Relaxed structures: Fm-3m CaO(100) on Pnma Sr3SiO(001)

6 cells of CaO(100) on 1 of Sr3SiO(001), with [011] along [100]; the film is strained by +4.9% and −1.1% in the plane and −0.7% along its normal. The learned potential PET-MAD placed the film on the substrate, for up to three pairs of terminations. DFT then relaxed up to 6 Å on each side of the interface, with the rest of the substrate held and the rest of the film rigid, and the same atoms of each slab alone.

The interface (48 Ca, 62 O, 14 Si and 42 Sr atoms), relaxed in r2SCAN+rVV10:
166
Lattice="7.1072 0 0 0 10.0566 0 0 0 56" pbc="T T F"
Sr 5.824 5.06 6.564
Sr 5.819 10.026 6.562
Sr 3.343 2.517 7.527
O 3.723 0.046 7.858
O 3.723 4.984 7.86
Sr 3.45 7.542 7.96
Si 6.992 7.544 7.97
Si 6.879 2.513 8.058
Sr 1.541 0.147 9.326
Sr 1.543 4.88 9.332
Sr 5.056 0.238 9.919
Sr 5.056 4.787 9.919
Sr 7.034 7.542 11.081
Si 3.354 2.515 11.389
O 7.098 5.041 11.427
Si 3.598 7.54 11.377
O 7.098 10.041 11.427
Sr 0.044 2.514 11.783
Sr 1.954 5.318 12.988
Sr 1.954 9.767 12.988
Sr 5.507 5.318 13.344
Sr 5.507 9.767 13.344
Sr 3.598 2.514 14.548
O 3.554 0 14.946
O 3.554 5.028 14.946
Si 0.117 7.543 14.921
Si 6.99 2.514 14.971
Sr 3.509 7.543 15.344
Sr 1.6 0.29 16.548
Sr 1.6 4.738 16.548
Sr 5.154 0.29 16.904
Sr 5.154 4.738 16.904
Sr 7.063 7.543 18.108
O 0 0 18.506
Si 3.437 2.514 18.481
O 0 5.028 18.506
Si 3.671 7.543 18.531
Sr 0.044 2.514 18.904
Sr 1.954 5.318 20.108
Sr 1.954 9.767 20.108
Sr 5.507 5.318 20.465
Sr 5.507 9.767 20.465
Sr 3.598 2.514 21.669
Si 0.117 7.543 22.041
O 3.554 0 22.066
Si 6.99 2.514 22.091
O 3.554 5.028 22.066
Sr 3.509 7.543 22.464
Sr 1.6 0.29 23.668
Sr 1.6 4.738 23.668
Sr 5.154 0.29 24.025
Sr 5.154 4.738 24.025
Sr 7.063 7.543 25.229
O 0.013 0.003 25.603
O 0.013 5.023 25.604
Si 3.747 7.54 25.623
Si 3.491 2.514 25.654
Sr 0.097 2.513 25.96
Sr 2.049 5.331 27.107
Sr 2.051 9.751 27.105
Sr 5.549 5.212 27.658
Sr 5.549 9.867 27.659
Sr 3.755 2.512 28.915
Si 7.082 2.511 29.081
O 3.422 5.073 29.114
Si 0.134 7.539 29.132
O 3.424 10.005 29.11
Sr 3.886 7.538 29.547
Sr 1.333 0.147 30.363
Sr 1.331 4.871 30.367
Ca 6.427 2.49 32.678
O 1.205 0.734 32.833
O 1.205 4.246 32.835
Ca 2.994 2.489 32.947
Ca 6.442 5.9 32.897
Ca 6.444 9.13 32.889
O 4.704 0.809 32.996
O 4.705 4.166 32.997
O 4.676 7.517 32.978
Ca 2.987 5.87 33.057
O 1.218 7.513 33.063
Ca 2.985 9.162 33.055
Ca 1.143 0.82 35.238
O 2.92 2.487 35.249
O 6.529 2.488 35.242
Ca 1.143 4.155 35.239
Ca 4.756 0.829 35.277
Ca 4.755 4.145 35.279
O 2.959 5.833 35.309
O 6.49 5.842 35.264
Ca 1.153 7.516 35.305
Ca 4.737 7.516 35.321
O 2.958 9.199 35.308
O 6.491 9.189 35.263
O 1.171 0.81 37.645
O 4.725 0.81 37.645
Ca 2.948 2.486 37.645
Ca 6.502 2.486 37.645
O 1.171 4.163 37.645
O 4.725 4.163 37.645
Ca 2.948 5.839 37.645
Ca 6.502 5.839 37.645
O 1.171 7.515 37.645
O 4.725 7.515 37.645
Ca 2.948 9.191 37.645
Ca 6.502 9.191 37.645
Ca 1.171 0.81 40.023
Ca 4.725 0.81 40.023
O 2.948 2.486 40.023
O 6.502 2.486 40.023
Ca 1.171 4.163 40.023
Ca 4.725 4.163 40.023
O 2.948 5.839 40.023
O 6.502 5.839 40.023
Ca 1.171 7.515 40.023
Ca 4.725 7.515 40.023
O 2.948 9.191 40.023
O 6.502 9.191 40.023
O 1.171 0.81 42.402
O 4.725 0.81 42.402
Ca 2.948 2.486 42.402
Ca 6.502 2.486 42.402
O 1.171 4.163 42.402
O 4.725 4.163 42.402
Ca 2.948 5.839 42.402
Ca 6.502 5.839 42.402
O 1.171 7.515 42.402
O 4.725 7.515 42.402
Ca 2.948 9.191 42.402
Ca 6.502 9.191 42.402
Ca 1.171 0.81 44.781
Ca 4.725 0.81 44.781
O 2.948 2.486 44.781
O 6.502 2.486 44.781
Ca 1.171 4.163 44.781
Ca 4.725 4.163 44.781
O 2.948 5.839 44.781
O 6.502 5.839 44.781
Ca 1.171 7.515 44.781
Ca 4.725 7.515 44.781
O 2.948 9.191 44.781
O 6.502 9.191 44.781
O 1.169 0.81 47.144
O 4.723 0.81 47.144
O 1.169 4.162 47.144
O 4.723 4.162 47.144
O 1.169 7.515 47.144
O 4.723 7.515 47.144
Ca 2.949 2.486 47.152
Ca 6.503 2.486 47.152
Ca 2.949 5.838 47.152
Ca 6.503 5.838 47.152
Ca 2.949 9.191 47.152
Ca 6.503 9.191 47.152
Ca 1.172 0.808 49.488
Ca 4.725 0.808 49.488
O 2.947 2.484 49.462
O 6.501 2.484 49.462
Ca 1.172 4.16 49.488
Ca 4.725 4.16 49.488
O 2.947 5.836 49.462
O 6.501 5.836 49.462
Ca 1.172 7.512 49.488
Ca 4.725 7.512 49.488
O 2.947 9.188 49.462
O 6.501 9.188 49.462

The strained slab of Fm-3m CaO(100) alone (48 Ca and 48 O atoms), relaxed in r2SCAN+rVV10:
96
Lattice="7.1072 0 0 0 10.0566 0 0 0 30.24" pbc="T T F"
O 1.2 0.807 6.873
O 4.753 0.807 6.873
Ca 2.977 2.483 6.855
Ca 6.531 2.483 6.855
O 1.2 4.159 6.873
O 4.753 4.159 6.873
Ca 2.977 5.835 6.855
Ca 6.531 5.835 6.855
O 1.2 7.511 6.873
O 4.753 7.511 6.873
Ca 2.977 9.187 6.855
Ca 6.531 9.187 6.855
Ca 1.2 0.807 9.187
Ca 4.754 0.807 9.187
O 2.977 2.483 9.177
O 6.53 2.483 9.177
Ca 1.2 4.159 9.187
Ca 4.754 4.159 9.187
O 2.977 5.836 9.177
O 6.53 5.836 9.177
Ca 1.2 7.511 9.187
Ca 4.754 7.511 9.187
O 2.977 9.188 9.177
O 6.53 9.188 9.177
O 1.2 0.808 11.553
O 4.754 0.808 11.553
Ca 2.977 2.484 11.553
Ca 6.531 2.484 11.553
O 1.2 4.16 11.553
O 4.754 4.16 11.553
Ca 2.977 5.836 11.553
Ca 6.531 5.836 11.553
O 1.2 7.512 11.553
O 4.754 7.512 11.553
Ca 2.977 9.188 11.553
Ca 6.531 9.188 11.553
Ca 1.2 0.808 13.931
Ca 4.754 0.808 13.931
O 2.977 2.484 13.931
O 6.531 2.484 13.931
Ca 1.2 4.16 13.931
Ca 4.754 4.16 13.931
O 2.977 5.836 13.931
O 6.531 5.836 13.931
Ca 1.2 7.512 13.931
Ca 4.754 7.512 13.931
O 2.977 9.188 13.931
O 6.531 9.188 13.931
O 1.2 0.808 16.31
O 4.754 0.808 16.31
Ca 2.977 2.484 16.31
Ca 6.531 2.484 16.31
O 1.2 4.16 16.31
O 4.754 4.16 16.31
Ca 2.977 5.836 16.31
Ca 6.531 5.836 16.31
O 1.2 7.512 16.31
O 4.754 7.512 16.31
Ca 2.977 9.188 16.31
Ca 6.531 9.188 16.31
Ca 1.2 0.808 18.689
Ca 4.754 0.808 18.689
O 2.977 2.484 18.689
O 6.531 2.484 18.689
Ca 1.2 4.16 18.689
Ca 4.754 4.16 18.689
O 2.977 5.836 18.689
O 6.531 5.836 18.689
Ca 1.2 7.512 18.689
Ca 4.754 7.512 18.689
O 2.977 9.188 18.689
O 6.531 9.188 18.689
O 1.198 0.808 21.052
O 4.752 0.808 21.052
Ca 2.978 2.484 21.06
Ca 6.532 2.484 21.06
O 1.198 4.16 21.052
O 4.752 4.16 21.052
Ca 2.978 5.836 21.06
Ca 6.532 5.836 21.06
O 1.198 7.512 21.052
O 4.752 7.512 21.052
Ca 2.978 9.188 21.06
Ca 6.532 9.188 21.06
Ca 1.201 0.805 23.396
Ca 4.754 0.805 23.396
O 2.976 2.481 23.37
O 6.53 2.481 23.37
Ca 1.201 4.158 23.396
Ca 4.754 4.158 23.396
O 2.976 5.833 23.37
O 6.53 5.833 23.37
Ca 1.201 7.51 23.396
Ca 4.754 7.51 23.396
O 2.976 9.186 23.37
O 6.53 9.186 23.37

The interface (48 Ca, 62 O, 14 Si and 42 Sr atoms), relaxed in r2SCAN+rVV10:
166
Lattice="7.1072 0 0 0 10.0566 0 0 0 57.6" pbc="T T F"
Sr 0.956 9.999 7.236
Sr 5.997 5.068 7.287
Sr 3.593 2.464 8.181
O 3.12 0.026 8.467
O 3.875 4.967 8.54
Sr 3.546 7.569 8.618
Si 7.077 7.533 8.721
Si 7.031 2.485 8.772
Sr 1.688 4.856 10.051
Sr 5.299 0.147 10.318
Sr 1.795 0.265 10.459
Sr 5.162 4.786 10.618
Sr 7.073 7.525 11.81
Si 3.502 2.482 12.113
Si 3.632 7.553 12.076
O 0.04 5.03 12.167
O 7.1 10.038 12.176
Sr 0.044 2.514 12.526
Sr 1.954 5.318 13.73
Sr 1.954 9.767 13.73
Sr 5.507 5.318 14.087
Sr 5.507 9.767 14.087
Sr 3.598 2.514 15.291
O 3.554 0 15.689
Si 6.99 2.514 15.713
O 3.554 5.028 15.689
Si 0.117 7.543 15.664
Sr 3.509 7.543 16.086
Sr 1.6 0.29 17.29
Sr 1.6 4.738 17.29
Sr 5.154 0.29 17.647
Sr 5.154 4.738 17.647
Sr 7.063 7.543 18.851
O 0 0 19.249
Si 3.437 2.514 19.224
O 0 5.028 19.249
Si 3.671 7.543 19.274
Sr 0.044 2.514 19.646
Sr 1.954 5.318 20.851
Sr 1.954 9.767 20.851
Sr 5.507 5.318 21.207
Sr 5.507 9.767 21.207
Sr 3.598 2.514 22.411
O 3.554 0 22.809
Si 6.99 2.514 22.834
O 3.554 5.028 22.809
Si 0.117 7.543 22.784
Sr 3.509 7.543 23.207
Sr 1.6 0.29 24.411
Sr 1.6 4.738 24.411
Sr 5.154 0.29 24.768
Sr 5.154 4.738 24.768
Sr 7.063 7.543 25.972
O 7.095 0.009 26.334
O 7.081 5.036 26.342
Si 3.447 2.5 26.373
Si 3.595 7.584 26.393
Sr 7.106 2.535 26.684
Sr 1.992 5.261 27.822
Sr 5.305 9.726 28.023
Sr 1.74 9.934 28.254
Sr 5.531 5.253 28.561
Sr 3.58 2.501 29.585
Si 0.042 2.52 29.785
O 3.357 5.073 29.849
O 3.833 0.001 29.894
Si 0.083 7.589 29.972
Sr 3.423 7.609 30.141
Sr 5.855 0.198 31.237
Sr 1.408 4.837 31.198
O 5.546 0.84 33.707
Ca 0.192 2.559 33.705
O 1.948 4.287 33.683
Ca 3.756 2.572 33.811
O 2.004 0.877 33.935
O 5.524 4.268 33.933
Ca 3.798 5.939 33.88
Ca 0.062 6.013 33.872
Ca 0.353 9.195 33.861
Ca 3.726 9.253 33.919
O 2.043 7.579 33.953
O 5.487 7.628 33.973
O 3.758 2.571 36.145
Ca 1.956 4.246 36.146
Ca 1.978 0.912 36.199
Ca 5.561 0.892 36.154
O 0.203 2.568 36.156
Ca 5.537 4.229 36.196
O 0.205 5.925 36.19
O 3.739 5.901 36.201
Ca 1.992 7.578 36.228
Ca 5.53 7.614 36.231
O 0.213 9.272 36.189
O 3.775 9.291 36.214
O 1.982 0.893 38.559
O 5.536 0.893 38.559
Ca 0.205 2.569 38.559
Ca 3.759 2.569 38.559
O 1.982 4.245 38.559
O 5.536 4.245 38.559
Ca 0.205 5.921 38.559
Ca 3.759 5.921 38.559
O 1.982 7.598 38.559
O 5.536 7.598 38.559
Ca 0.205 9.274 38.559
Ca 3.759 9.274 38.559
Ca 1.982 0.893 40.938
Ca 5.536 0.893 40.938
O 0.205 2.569 40.938
O 3.759 2.569 40.938
Ca 1.982 4.245 40.938
Ca 5.536 4.245 40.938
O 0.205 5.921 40.938
O 3.759 5.921 40.938
Ca 1.982 7.598 40.938
Ca 5.536 7.598 40.938
O 0.205 9.274 40.938
O 3.759 9.274 40.938
O 1.982 0.893 43.316
O 5.536 0.893 43.316
Ca 0.205 2.569 43.316
Ca 3.759 2.569 43.316
O 1.982 4.245 43.316
O 5.536 4.245 43.316
Ca 0.205 5.921 43.316
Ca 3.759 5.921 43.316
O 1.982 7.598 43.316
O 5.536 7.598 43.316
Ca 0.205 9.274 43.316
Ca 3.759 9.274 43.316
Ca 1.982 0.893 45.695
Ca 5.536 0.893 45.695
O 0.205 2.569 45.695
O 3.759 2.569 45.695
Ca 1.982 4.245 45.695
Ca 5.536 4.245 45.695
O 0.205 5.921 45.695
O 3.759 5.921 45.695
Ca 1.982 7.598 45.695
Ca 5.536 7.598 45.695
O 0.205 9.274 45.695
O 3.759 9.274 45.695
O 1.98 0.893 48.059
O 5.534 0.893 48.059
Ca 0.206 2.569 48.066
Ca 3.76 2.569 48.066
O 1.98 4.245 48.059
O 5.534 4.245 48.059
Ca 0.206 5.921 48.066
Ca 3.76 5.921 48.066
O 1.98 7.597 48.059
O 5.534 7.597 48.059
Ca 0.206 9.273 48.066
Ca 3.76 9.273 48.066
Ca 1.983 0.891 50.402
Ca 5.536 0.891 50.402
O 0.204 2.566 50.376
O 3.758 2.566 50.376
Ca 1.983 4.243 50.402
Ca 5.536 4.243 50.402
O 0.204 5.919 50.376
O 3.758 5.919 50.376
Ca 1.983 7.595 50.402
Ca 5.536 7.595 50.402
O 0.204 9.271 50.376
O 3.758 9.271 50.376
